Relaxed structures: amorphous Ge25As10S65

A learned potential made each cell by melting and quenching, and set its density. DFT then relaxed only the atoms.

A cell of the glass (8 As, 20 Ge and 52 S atoms), relaxed in r2SCAN-D3:
80
Lattice="13.398 0 0 0 13.398 0 0 0 13.398" pbc="T T T"
S 8.088 5.996 0.148
Ge 1.614 6.241 0.383
Ge 5.149 9.267 0.595
As 12.878 10.519 0.569
S 6.169 5.444 0.718
S 2.928 8.541 0.706
S 4.944 11.496 0.656
S 12.211 8.385 0.943
S 8.484 2.625 1.527
As 8.992 9.288 1.504
S 9.055 6.954 1.685
Ge 6.931 3.979 2.215
S 2.557 5.134 2.188
As 6.225 8.135 2.596
S 11.989 11.174 2.573
S 12.246 5.387 2.72
Ge 7.462 0.922 2.754
As 11.138 9.09 2.83
Ge 2.726 8.878 2.941
S 2.472 11.078 3.06
S 5.509 2.48 3.252
S 7.624 9.754 3.278
Ge 0.927 5.75 3.517
S 0.989 7.971 3.97
S 11.709 1.818 4.07
S 7.47 5.091 4.089
S 4.548 8.286 4.073
Ge 12.121 3.995 4.466
As 1.299 11.314 5.012
S 1.992 0.091 5.051
Ge 6.726 3.269 5.083
S 8.078 1.473 5.177
S 0.759 4.449 5.304
Ge 10.332 2.09 5.811
S 10.166 10.733 5.878
As 11.653 12.436 5.93
S 10.543 4.339 5.995
S 3.369 6.52 6.546
S 2.836 10.627 6.601
S 7.099 6.864 6.717
S 5.58 3.485 6.93
S 1.414 0.531 6.967
Ge 5.303 5.724 7.32
S 10.81 0.571 7.352
S 13.065 9.014 7.355
Ge 10.873 9.573 7.651
S 10.159 7.471 7.97
Ge 2.333 12.187 8.089
Ge 2.803 6.511 8.716
As 8.057 7.263 8.777
S 7.197 9.353 8.948
S 1.016 5.242 8.962
S 4.296 12.844 9.018
Ge 0.604 9.42 9.318
S 10.618 11.042 9.324
S 7.666 0.977 9.383
S 10.275 3.763 9.355
S 4.771 5.729 9.485
S 13.33 1.891 9.633
S 2.635 8.527 9.625
S 0.952 11.587 9.735
As 5.842 2.02 10.256
S 4.613 11.224 10.283
Ge 8.851 2.501 10.492
S 1.616 2.169 10.79
Ge 11.748 2.95 10.835
Ge 1.341 4.38 11.007
S 7.106 3.706 11.131
S 12.858 8.594 11.068
Ge 7.542 9.532 11.145
Ge 11.011 9.843 11.121
S 9.385 8.34 11.587
S 7.81 11.592 11.888
S 10.298 1.714 12.004
S 5.697 8.501 11.959
Ge 5.647 12.171 12.039
S 12.754 4.511 12.066
S 2.989 5.21 12.196
S 5.487 0.954 12.296
S 11.121 11.355 12.738

A cell of the glass (8 As, 20 Ge and 52 S atoms), relaxed in r2SCAN-D3:
80
Lattice="13.398 0 0 0 13.398 0 0 0 13.398" pbc="T T T"
S 9.987 9.271 0.216
S 3.684 2.479 0.31
S 11.984 6.076 0.298
As 10.231 1.651 0.502
S 7.956 2.172 0.522
Ge 10.048 7.1 0.714
S 5.741 7.942 0.769
S 1.882 6.529 0.939
Ge 8.296 4.253 1.19
Ge 5.118 5.927 1.396
S 7.223 11.807 1.432
S 3.817 10.778 1.66
As 5.133 12.64 1.728
S 13.236 9.187 1.844
Ge 13.286 6.932 1.883
S 0.106 3.116 2.093
S 3.846 2.717 2.344
As 9.756 9.6 2.434
S 10.55 0.686 2.522
S 10.12 4.273 2.45
Ge 4.936 9.08 2.541
S 6.611 4.776 2.567
As 3.076 5.988 2.791
S 9.527 7.382 2.852
Ge 1.805 2.269 3.242
S 11.91 9.902 3.204
S 1.952 0.046 3.399
Ge 7.132 11.519 3.635
Ge 10.015 2.477 3.756
S 3.548 7.9 3.834
S 12.997 6.301 4.018
S 5.424 12.911 3.982
Ge 13.092 4.073 4.086
S 6.5 9.443 4.106
S 7.951 2.266 4.495
S 0.339 12.907 4.529
S 8.925 12.035 4.826
S 1.558 3.372 5.145
S 11.497 3.063 5.301
As 7.894 0.406 5.842
Ge 1.185 12.893 6.618
S 3.146 0.543 6.906
S 9.677 0.817 7.149
Ge 6.671 6.031 7.243
S 1.352 10.744 7.206
S 1.7 6.971 7.381
S 5.051 4.291 7.53
S 11.669 6.088 7.618
S 4.909 7.979 7.566
S 8.211 9.034 7.563
S 13.392 0.698 8.077
S 5.437 11.476 8.237
As 8.534 2.347 8.436
S 6.514 1.319 8.507
Ge 6.264 9.456 8.593
As 0.053 5.667 8.671
Ge 2.084 0.975 8.843
Ge 3.075 7.616 8.912
As 12.124 8.597 9.243
S 7.802 5.822 9.27
Ge 1.432 10.891 9.449
Ge 6.852 12.687 9.434
Ge 4.206 4.175 9.519
Ge 8.485 7.907 9.497
S 8.956 11.946 9.554
S 2.262 2.996 9.736
S 2.969 9.411 10.213
S 0.013 7.192 10.409
S 12.849 10.555 10.383
S 2.379 12.747 10.368
S 9.475 2.051 10.467
S 3.603 6.071 10.533
S 10.306 8.356 10.65
S 6.796 8.928 10.652
Ge 8.882 0.024 11.219
S 5.584 3.386 11.152
S 6.667 13.167 11.613
Ge 4.556 4.345 12.854
S 8.619 5.759 12.976
S 10.164 12.97 12.952

A cell of the glass (8 As, 20 Ge and 52 S atoms), relaxed in r2SCAN-D3:
80
Lattice="13.398 0 0 0 13.398 0 0 0 13.398" pbc="T T T"
S 12.317 0.536 0.076
As 8.717 3.055 0.269
S 4.772 4.56 0.278
S 10.246 8.168 0.253
S 9.091 0.836 0.581
S 1.287 5.068 0.8
As 2.765 10.074 0.972
S 10.912 1.011 1.528
As 4.805 11.301 1.733
S 12.43 10.093 1.891
S 8.861 11.196 1.852
S 4.047 13.387 1.902
Ge 10.317 9.501 2.034
S 6.568 8.225 2.119
S 2.116 13.19 2.677
Ge 2.067 5.046 2.848
S 2.93 3.056 3.24
S 3.333 6.949 3.221
As 1.94 11.02 3.175
Ge 5.477 6.648 3.288
S 6.27 4.581 3.372
S 4.071 10.581 3.768
S 9.869 8.409 3.918
Ge 8.838 12.016 3.941
S 0.211 5.555 3.953
Ge 7.691 8.839 3.962
S 8.02 0.673 4.172
As 8.069 5.42 4.508
S 7.306 10.732 4.995
S 10.784 12.362 4.975
S 11.089 2.73 5.056
S 6.678 7.234 5.285
Ge 3.28 3.023 5.443
Ge 9.809 0.932 5.501
S 5.354 2.425 5.889
As 0.597 4.473 5.934
S 10.916 6.322 6.178
S 8.053 4.202 6.342
S 2.752 4.966 6.362
S 0.735 8.274 6.437
S 2.219 1.368 6.52
Ge 10.303 4.213 6.585
S 4.934 12.236 6.857
Ge 13.014 6.438 7.043
Ge 4.303 0.929 7.169
S 9.142 1.047 7.597
As 11.152 1.578 8.616
S 3.462 7.494 8.577
Ge 1.318 8.232 8.616
S 10.857 3.886 8.658
Ge 5.547 12.438 8.99
S 13.155 6.748 9.246
S 4.863 1.132 9.321
S 1.248 10.337 9.31
S 7.713 11.963 9.38
S 7.136 8.226 9.65
S 5.557 4.975 9.95
S 4.642 10.913 10.29
Ge 6.769 10.281 10.44
As 1.546 1.763 10.451
Ge 3.901 6.399 10.457
S 10.26 0.998 10.57
S 0.435 13.338 10.61
S 13.187 3.243 10.806
S 2.139 5.195 10.963
Ge 0.751 10.344 11.488
S 11.958 10.831 11.676
S 7.399 2.649 11.835
Ge 6.675 7.823 11.801
Ge 11.727 2.04 11.926
Ge 6.266 4.528 12.009
S 4.461 7.767 12.129
S 0.568 8.261 12.421
S 2.547 1.926 12.592
S 7.266 9.833 12.57
S 7.737 6.098 12.674
Ge 2.773 4.083 12.806
S 2.052 11.56 12.841
S 10.683 3.784 12.867
Ge 12.139 9.255 13.194

A cell of the glass (8 As, 20 Ge and 52 S atoms), relaxed in r2SCAN-D3:
80
Lattice="13.398 0 0 0 13.398 0 0 0 13.398" pbc="T T T"
Ge 11.926 13.174 0.191
S 12.957 1.749 0.412
S 6.873 0.837 0.492
Ge 6.838 9.373 0.552
As 4.673 0.467 0.707
S 11.27 9.142 0.723
Ge 12.605 7.383 0.944
S 9.866 0.259 0.958
S 11 5.854 1.134
Ge 9.652 7.662 1.21
S 8.129 10.964 1.421
S 12.907 11.739 1.584
S 4.473 11.8 1.683
S 5.437 8.662 2.144
S 6.685 5.08 2.323
S 0.903 7.337 2.323
As 12.928 1.736 2.687
As 0.965 13.063 2.721
S 1.304 3.141 2.822
Ge 6.797 7.183 3.081
S 8.873 7.98 3.252
S 11.751 8.967 4.339
Ge 13.293 7.402 4.365
Ge 6.602 4.678 4.528
S 2.732 9.32 4.706
S 1.681 2.706 4.798
S 0.303 12.335 4.757
S 12.469 5.397 4.919
S 6.207 6.782 5.176
S 3.895 12.665 5.224
S 8.412 3.632 5.272
S 7.056 0.376 5.444
S 5.145 3.286 5.427
Ge 2.131 11.316 5.51
S 2.637 5.981 5.778
Ge 0.895 4.545 5.854
As 1.556 7.954 6.102
S 10.801 11.486 6.303
As 12.245 9.803 6.4
As 6.96 2.386 6.498
S 9.354 7.222 6.811
S 7.322 10.418 6.871
Ge 6.927 12.554 7.3
Ge 3.463 13.064 7.38
S 2.791 1.787 7.673
S 1.984 11.438 7.746
Ge 10.817 8.288 7.806
Ge 9.264 10.996 7.856
S 0.235 4.109 7.954
S 12.478 0.563 8.151
Ge 0.75 2.013 8.494
S 5.237 12.984 8.688
S 8.643 12.981 8.661
S 9.173 4.601 8.944
S 12.633 7.262 8.925
S 10.084 9.718 9.429
S 6.177 2.804 9.921
S 6.259 6.541 9.996
S 2.876 7.885 9.953
S 3.276 4.287 10.253
Ge 7.405 4.638 10.301
Ge 12.224 0.793 10.36
S 0.725 1.895 10.73
Ge 10.132 3.818 10.805
Ge 4.192 6.245 10.754
As 11.763 6.843 10.864
S 10.271 1.623 11.031
S 12.152 4.616 11.121
S 4.685 3.18 11.286
S 12.125 12.292 11.541
Ge 2.377 8.069 12.104
S 5.717 9.973 12.111
S 3.829 13.094 12.11
S 8.511 4.417 12.234
S 0.353 6.903 12.387
S 3.883 6.682 12.945
S 2.03 10.051 12.967
Ge 4.028 11.099 13.029
S 8.014 7.651 13.111
As 8.286 12.544 13.186

A cell of the glass (8 As, 20 Ge and 52 S atoms), relaxed in r2SCAN-D3:
80
Lattice="13.398 0 0 0 13.398 0 0 0 13.398" pbc="T T T"
Ge 5.996 11.391 0.026
As 3.588 2.947 0.43
S 3.624 7.978 0.476
Ge 11.03 2.086 0.637
S 7.271 9.663 0.581
S 10.368 11.754 0.846
S 11.197 4.344 0.885
S 12.827 1.01 1.433
S 4.207 11.6 1.358
Ge 8.639 13.025 1.433
S 5.413 3.543 1.66
As 12.162 9.089 1.653
S 9.256 1.695 1.967
S 0.551 7.75 1.953
Ge 11.914 12.523 2.252
S 0.002 10.874 2.367
As 9.179 7.968 2.829
Ge 7.649 9.986 2.776
S 7.723 12.182 3.277
S 4.469 0.881 3.671
Ge 4.592 3.097 3.687
S 11.15 8.694 3.664
As 6.024 7.266 3.9
S 5.819 9.51 3.955
S 1.291 13.304 4.077
S 2.773 4.277 4.214
S 11.119 12.855 4.328
S 8.223 7.059 4.656
Ge 3.102 0.222 5.302
S 5.921 3.871 5.295
Ge 13.03 12.777 5.468
Ge 4.11 5.091 5.825
S 4.813 7.201 5.81
S 3.818 11.699 6.148
S 0.081 4.496 6.233
S 0.012 10.781 6.405
S 6.762 0.66 6.606
S 10.031 9.635 6.612
S 12.678 1.001 6.935
S 10.744 6.185 6.946
S 2.907 1.624 6.998
As 12.974 6.587 7.033
Ge 5.502 12.396 7.423
As 9.605 11.638 7.55
S 6.582 10.456 7.66
S 3.352 5.092 7.915
Ge 1.249 4.319 8.112
Ge 9.984 7.962 8.076
Ge 1.124 0.889 8.16
Ge 13.01 11.136 8.574
Ge 6.748 1.347 8.733
S 8.027 7.443 8.987
S 7.954 11.095 9.032
S 6.143 3.448 9.117
S 0.255 5.99 9.17
S 11.121 12.042 9.229
S 8.846 1.067 9.412
S 1.311 12.42 9.37
S 5.192 13.31 9.449
S 0.992 2.615 9.54
S 13.319 9.159 9.638
S 10.238 4.323 9.702
Ge 11.303 8.218 10.079
Ge 9.391 2.65 10.896
Ge 10.786 5.912 11.214
As 8.164 8.196 11.174
Ge 5.94 3.398 11.327
S 9.994 9.501 11.326
S 4.89 10.667 11.629
S 10.985 1.449 11.928
S 4.51 1.85 12.098
S 5.182 5.385 12.072
S 7.856 3.099 12.427
S 8.933 6.411 12.356
S 3.28 4.861 12.629
S 1.365 10.049 12.63
S 12.304 5.055 12.711
S 7.211 13.212 13.131
As 1.454 7.83 13.225
Ge 3.466 10.113 13.264

A cell of the glass (8 As, 20 Ge and 52 S atoms), relaxed in r2SCAN-D3:
80
Lattice="13.398 0 0 0 13.398 0 0 0 13.398" pbc="T T T"
S 9.135 1.9 0.045
S 3.844 1.372 0.085
S 2.489 11.666 0.081
S 6.951 12.223 0.527
S 0.35 6.027 0.649
S 8.465 8.854 0.593
As 0.83 10.321 0.894
S 8.329 5.544 0.997
Ge 2.468 5.519 1.081
Ge 10.944 1.274 1.174
S 6.566 4.617 1.572
S 3.45 7.445 1.635
As 13.355 12.564 1.649
S 12.051 3.147 1.713
S 2.689 3.927 2.612
S 4.822 10.213 2.657
S 10.015 10.33 3.141
S 10.37 0.434 3.154
Ge 11.537 11.888 3.159
S 5.978 5.35 3.392
As 6.662 9.28 3.71
Ge 3.19 7.38 3.839
S 2.597 12.554 3.76
S 8.416 3.101 4.41
Ge 3.481 10.629 4.35
Ge 10.883 8.482 4.481
As 3.094 4.993 4.565
S 1.907 9.011 4.602
S 0.559 1.591 4.705
S 8.654 7.482 4.705
S 5.291 7.684 5.007
S 4.946 2.099 5.119
Ge 6.448 3.858 5.093
S 12.64 11.49 5.087
Ge 0.961 12.864 5.239
S 6.883 10.712 5.413
S 1.142 4.872 5.686
As 9.173 1.589 5.978
Ge 1.554 2.751 6.314
S 11.116 2.782 6.261
As 4.874 10.787 6.393
S 10.531 9.324 6.669
S 3.763 2.278 6.788
As 10.169 5.697 6.824
S 4.799 8.551 6.795
As 8.859 7.876 6.936
S 6.352 5.082 6.966
S 1.797 12.455 7.243
S 8.086 2.169 7.834
Ge 8.315 4.416 7.87
S 11.526 13.118 7.975
Ge 11.945 1.906 8.116
S 0.689 2.486 8.355
S 11.583 5.678 8.612
Ge 0.008 12.141 8.571
S 12.877 10.002 8.951
S 11.005 2.31 10.095
S 8.359 4.875 10.062
Ge 10.573 4.503 10.195
S 3.656 2.302 10.272
S 4.57 12.171 10.608
S 0.833 12.651 10.567
S 2.474 9.266 10.732
Ge 0.58 10.443 10.824
S 8.012 10.799 10.809
S 6.868 1.377 11.178
Ge 4.755 0.798 11.523
S 9.494 12.071 11.46
S 0.601 2.76 11.978
Ge 3.718 10.62 11.955
Ge 2.817 2.944 12.224
S 11.113 5.227 12.231
Ge 8.146 0.128 12.52
S 5.275 9.141 12.546
S 3.561 4.989 12.617
S 12.786 9.882 12.595
Ge 7.158 10.28 12.82
S 7.992 7.023 13.038
Ge 12.808 4.157 13.255
S 12.024 13.184 13.345
